Relaxed surfaces of La3InO6 (Cmc21)

Miller indices refer to the conventional cell with roughly a = 9.5 Å, b = 12.0 Å, c = 5.9 Å. A slab's termination, or an adsorbate's site, needn't be the most stable one. Unless it was free, the lattice is the bulk crystal's, which may come from another functional.

A (110) slab (4 In, 12 La and 24 O atoms), relaxed in r2SCAN:
40
Lattice="5.8429 0 0 0 7.6037 0 0 0 29.9852" pbc="T T F"
O 1.643 2.959 8.135
La 2.532 0.862 8.368
O 1.527 6.468 8.389
In 2.453 4.703 8.868
O 4.431 4.858 9.304
O 4.246 0.874 9.855
La 5.643 2.897 9.936
O 1.321 1.035 10.287
La 5.816 6.61 10.452
O 1.379 4.536 10.715
O 4.356 3.086 11.939
La 2.926 0.948 12.091
O 4.254 6.552 12.341
O 1.331 6.783 12.568
La 2.677 4.815 12.706
O 1.614 2.634 13.362
In 5.465 2.889 13.69
O 4.338 1.233 14.273
La 5.608 6.773 14.316
O 4.499 4.357 14.79
O 1.577 4.96 15.195
O 1.417 0.48 15.712
La 2.687 2.544 15.669
In 2.543 6.427 16.295
O 4.536 6.683 16.623
La 5.598 4.502 17.279
O 4.252 2.534 17.418
O 1.333 2.765 17.644
La 0.005 0.765 17.894
O 1.435 6.231 18.046
O 4.3 4.78 19.271
La 2.895 2.707 19.533
O 4.242 0.678 19.698
La 2.722 6.42 20.05
O 1.325 0.839 20.131
O 1.51 4.459 20.681
In 5.374 4.613 21.117
La 5.454 0.851 21.617
O 4.448 2.849 21.596
O 4.565 6.358 21.851

A (221) slab (8 In, 24 La and 48 O atoms), relaxed in r2SCAN with the first 35 atoms held:
80
Lattice="7.6037 0 0 1.7131 13.8362 0 0 0 27.778" pbc="T T F"
O 8.052 6.062 11.591
La 4.819 0.569 11.674
In 6.391 7.32 11.669
O 2.527 9.333 11.707
La 6.806 3.882 11.904
O 4.955 5.89 12.115
La 8.353 10.957 12.127
La 0.964 0.409 12.397
In 2.925 3.377 12.432
La 2.511 7.058 12.351
O 6.686 9.134 12.541
La 4.498 10.371 12.581
O 6.173 12.262 12.724
O 6.539 1.696 12.841
O 2.777 11.908 13.103
O 3.143 1.505 13.324
O 2.63 4.94 13.701
O 4.362 8.105 14.077
O 6.79 4.271 14.237
O 1.264 7.705 14.456
O 8.052 10.997 14.72
O 0.814 0.432 14.836
La 4.819 5.504 14.803
In 6.391 12.255 14.798
La 6.806 8.817 15.033
O 4.955 10.824 15.243
La 6.64 2.055 15.256
La 0.964 5.343 15.526
La 2.511 11.993 15.48
In 2.925 8.312 15.561
O 4.973 0.233 15.67
La 2.785 1.47 15.71
O 4.46 3.361 15.852
O 6.539 6.631 15.97
O 1.064 3.006 16.231
O 6.418 11.84 8.085
O 8.522 8.171 8.15
O 0.45 1.237 8.333
O 2.895 11.652 8.335
In 6.44 2.352 8.732
O 2.608 4.394 8.653
La 6.659 9.477 8.658
La 8.518 12.788 8.734
O 4.899 1.116 8.989
La 0.85 6.063 9.06
La 2.496 2.125 9.196
O 6.65 4.293 9.172
In 4.696 12.221 9.16
La 2.656 9.371 9.337
La 4.465 5.379 9.649
O 6.111 7.277 9.568
O 8.292 10.527 9.768
O 2.819 6.973 9.979
O 4.849 10.303 10.105
O 2.665 0.007 10.429
O 4.415 3.226 10.961
O 8.495 13.204 10.99
O 1.295 2.783 11.201
O 3.118 6.409 16.345
O 2.591 9.875 16.768
O 4.354 13.116 17.132
O 6.846 9.211 17.259
O 8.835 12.685 17.408
O 6.293 2.168 17.749
In 4.649 3.44 17.944
O 0.882 5.318 18.008
La 4.811 10.408 18.04
La 6.863 13.74 18.127
O 3.149 2.049 18.185
La 6.636 7.019 18.365
La 0.849 2.887 18.567
La 8.566 10.3 18.615
La 2.854 6.68 18.743
O 4.567 8.186 18.712
In 2.916 13.2 18.686
O 4.846 5.237 18.819
O 6.611 11.665 18.927
O 1.017 8.029 19.226
O 3.032 11.264 19.336
O 0.536 0.963 19.646
